Relaxed structures: Fm-3m Ir(111) on P213 PdGa(111)

7 cells of Ir(111) on 1 of PdGa(111), with [12-3] along [10-1]; the film is strained by −3.6% and −3.6% in the plane and +1.9% along its normal. The learned potential PET-MAD placed the film on the substrate, for up to three pairs of terminations. DFT then relaxed up to 6 Å on each side of the interface, with the rest of the substrate held and the rest of the film rigid, and the same atoms of each slab alone.

The strained slab of Fm-3m Ir(111) alone (Ir42), relaxed in r2SCAN+rVV10:
42
Lattice="6.9147 0 0 -3.4573 5.9883 0 0 0 25.6" pbc="T T F"
Ir 6.906 0.001 7.203
Ir 4.437 0.857 7.203
Ir 1.967 1.712 7.203
Ir -0.502 2.568 7.203
Ir 3.943 3.423 7.203
Ir 1.473 4.279 7.203
Ir -0.996 5.134 7.203
Ir 1.473 0.288 9.422
Ir 5.918 1.144 9.422
Ir 3.448 1.999 9.422
Ir 0.979 2.855 9.422
Ir -1.491 3.71 9.422
Ir 2.955 4.566 9.422
Ir 0.485 5.421 9.422
Ir 2.957 0.568 11.672
Ir 0.488 1.423 11.671
Ir 4.933 2.279 11.672
Ir 2.464 3.134 11.672
Ir -0.006 3.99 11.672
Ir -2.476 4.845 11.671
Ir 1.97 5.701 11.671
Ir 6.904 0.001 13.931
Ir 4.434 0.857 13.931
Ir 1.965 1.712 13.931
Ir -0.505 2.568 13.931
Ir 3.94 3.423 13.931
Ir 1.471 4.279 13.931
Ir -0.999 5.134 13.931
Ir 1.473 0.288 16.169
Ir 5.918 1.143 16.169
Ir 3.449 1.999 16.169
Ir 0.979 2.854 16.169
Ir -1.49 3.71 16.169
Ir 2.955 4.565 16.169
Ir 0.485 5.421 16.169
Ir 2.953 0.573 18.385
Ir 0.484 1.429 18.385
Ir 4.929 2.284 18.385
Ir 2.459 3.139 18.385
Ir -0.01 3.995 18.385
Ir -2.48 4.851 18.385
Ir 1.965 5.706 18.385

The interface (Ga20Ir42Pd20), relaxed in r2SCAN+rVV10:
82
Lattice="6.9147 0 0 -3.4573 5.9883 0 0 0 40.32" pbc="T T F"
Pd 3.46 1.997 7.022
Ga 1.12 2.552 7.641
Ga -1.806 3.752 7.633
Ga 0.696 5.682 7.639
Pd 1.733 0.143 8.459
Pd 5.932 1.431 8.458
Pd 2.716 4.426 8.459
Ga 3.461 1.998 9.438
Pd 0.003 3.992 9.646
Ga 0.639 1.605 10.404
Ga -2.385 4.631 10.401
Ga 1.745 5.74 10.406
Pd 2.739 0.414 11.293
Pd 5.19 2.169 11.293
Pd 2.445 3.412 11.291
Ga 0 3.992 12.181
Pd 0 0 12.468
Ga 4.543 0.627 13.23
Ga 1.729 1.74 13.23
Ga 4.1 3.621 13.23
Pd -0.744 2.426 14.075
Pd 1.729 4.131 14.075
Pd -0.984 5.42 14.075
Ga 0 0 15.004
Pd 3.455 1.998 15.267
Ga 1.094 2.593 16.009
Ga -1.766 3.748 16.007
Ga 0.681 5.652 15.999
Pd 1.714 0.157 16.93
Pd 5.909 1.414 16.939
Pd 2.735 4.435 16.931
Ga 3.479 1.929 17.803
Pd 0.008 4.032 17.872
Ga 0.612 1.661 18.876
Ga -2.375 4.593 18.871
Ga 1.787 5.733 19.072
Pd 2.449 3.355 19.61
Pd 2.591 0.485 19.767
Pd 5.17 2.103 19.766
Ga 0.041 4.036 20.263
Ir 4.185 4.654 21.352
Ir 5.666 0.319 22.03
Ir 3.674 2.088 22.134
Ir 1.164 1.157 22.167
Ir -0.811 2.912 22.243
Ir 1.743 3.761 22.183
Ir -0.314 5.514 22.221
Ir 4.175 0.642 24.365
Ir -0.275 1.482 24.395
Ir 2.188 2.347 24.361
Ir 4.641 3.209 24.417
Ir 0.205 4.063 24.394
Ir 2.688 4.924 24.374
Ir -1.778 5.758 24.413
Ir 0.206 0.065 26.649
Ir 2.679 0.928 26.634
Ir 5.147 1.778 26.649
Ir 0.7 2.633 26.637
Ir 3.167 3.491 26.642
Ir -1.278 4.348 26.64
Ir 1.196 5.204 26.641
Ir 5.638 0.353 28.9
Ir 1.193 1.209 28.9
Ir 3.662 2.064 28.9
Ir -0.783 2.919 28.9
Ir 1.687 3.775 28.9
Ir 4.156 4.63 28.9
Ir -0.289 5.486 28.9
Ir 4.159 0.64 31.137
Ir -0.286 1.495 31.137
Ir 2.183 2.351 31.137
Ir 4.653 3.206 31.137
Ir 0.208 4.062 31.137
Ir 2.677 4.917 31.137
Ir -1.768 5.773 31.137
Ir 0.207 0.068 33.353
Ir 2.676 0.923 33.353
Ir 5.146 1.779 33.353
Ir 0.701 2.634 33.353
Ir 3.17 3.49 33.353
Ir -1.275 4.345 33.353
Ir 1.195 5.201 33.353

The interface (Ga20Ir42Pd20), relaxed in r2SCAN+rVV10:
82
Lattice="6.9147 0 0 -3.4573 5.9883 0 0 0 40.32" pbc="T T F"
Ga 4.647 0.549 7.228
Ga 1.616 1.705 7.222
Ga 4.129 3.752 7.229
Pd -0.727 2.421 7.922
Pd 1.737 4.152 7.921
Pd -0.993 5.421 7.921
Ga 0.006 0.005 8.719
Pd 3.462 1.998 9.164
Ga 1.074 2.639 9.902
Ga -1.705 3.743 9.907
Ga 0.635 5.597 9.906
Pd 1.708 0.178 10.739
Pd 5.911 1.391 10.739
Pd 2.757 4.426 10.738
Ga 3.458 1.998 11.652
Pd 0.003 3.991 11.919
Ga 0.643 1.625 12.696
Ga -2.372 4.619 12.696
Ga 1.729 5.732 12.696
Pd 2.713 0.43 13.541
Pd 5.186 2.135 13.541
Pd 2.473 3.424 13.541
Ga 0 3.992 14.469
Pd 0 0 14.756
Ga 4.546 0.589 15.466
Ga 1.694 1.756 15.468
Ga 4.128 3.643 15.469
Pd -0.733 2.413 16.399
Pd 1.731 4.148 16.401
Pd -1.003 5.414 16.397
Ga 6.914 -0.001 17.318
Pd 3.456 1.996 17.405
Ga 1.149 2.457 18.27
Ga -1.903 3.764 18.272
Ga 0.756 5.754 18.271
Pd 1.688 0.127 19.296
Pd 5.961 1.395 19.296
Pd 2.728 4.468 19.299
Pd 0.002 3.991 19.763
Ga 3.454 1.999 19.886
Ir 6.91 0.005 21.739
Ir 2.446 0.85 21.882
Ir 4.954 1.708 21.881
Ir 0.482 2.562 21.939
Ir 2.959 3.448 21.884
Ir -1.491 4.295 21.935
Ir 0.996 5.136 21.933
Ir 5.435 0.288 24.13
Ir 0.978 1.142 24.135
Ir 3.455 2.002 24.103
Ir -0.995 2.858 24.136
Ir 1.481 3.709 24.132
Ir 3.948 4.574 24.136
Ir -0.495 5.427 24.128
Ir 3.949 0.577 26.371
Ir -0.495 1.434 26.392
Ir 1.975 2.291 26.372
Ir 4.445 3.144 26.371
Ir -0.002 4 26.388
Ir 2.467 4.857 26.391
Ir -1.977 5.711 26.39
Ir -0.004 0.008 28.641
Ir 2.465 0.864 28.641
Ir 4.935 1.719 28.641
Ir 0.49 2.575 28.641
Ir 2.959 3.43 28.641
Ir -1.486 4.286 28.641
Ir 0.984 5.141 28.641
Ir 5.431 0.295 30.878
Ir 0.986 1.15 30.878
Ir 3.456 2.006 30.878
Ir -0.989 2.861 30.878
Ir 1.48 3.717 30.878
Ir 3.95 4.572 30.878
Ir -0.495 5.428 30.878
Ir 3.949 0.579 33.095
Ir -0.496 1.434 33.095
Ir 1.973 2.289 33.095
Ir 4.443 3.145 33.095
Ir -0.002 4 33.095
Ir 2.467 4.856 33.095
Ir -1.978 5.711 33.095
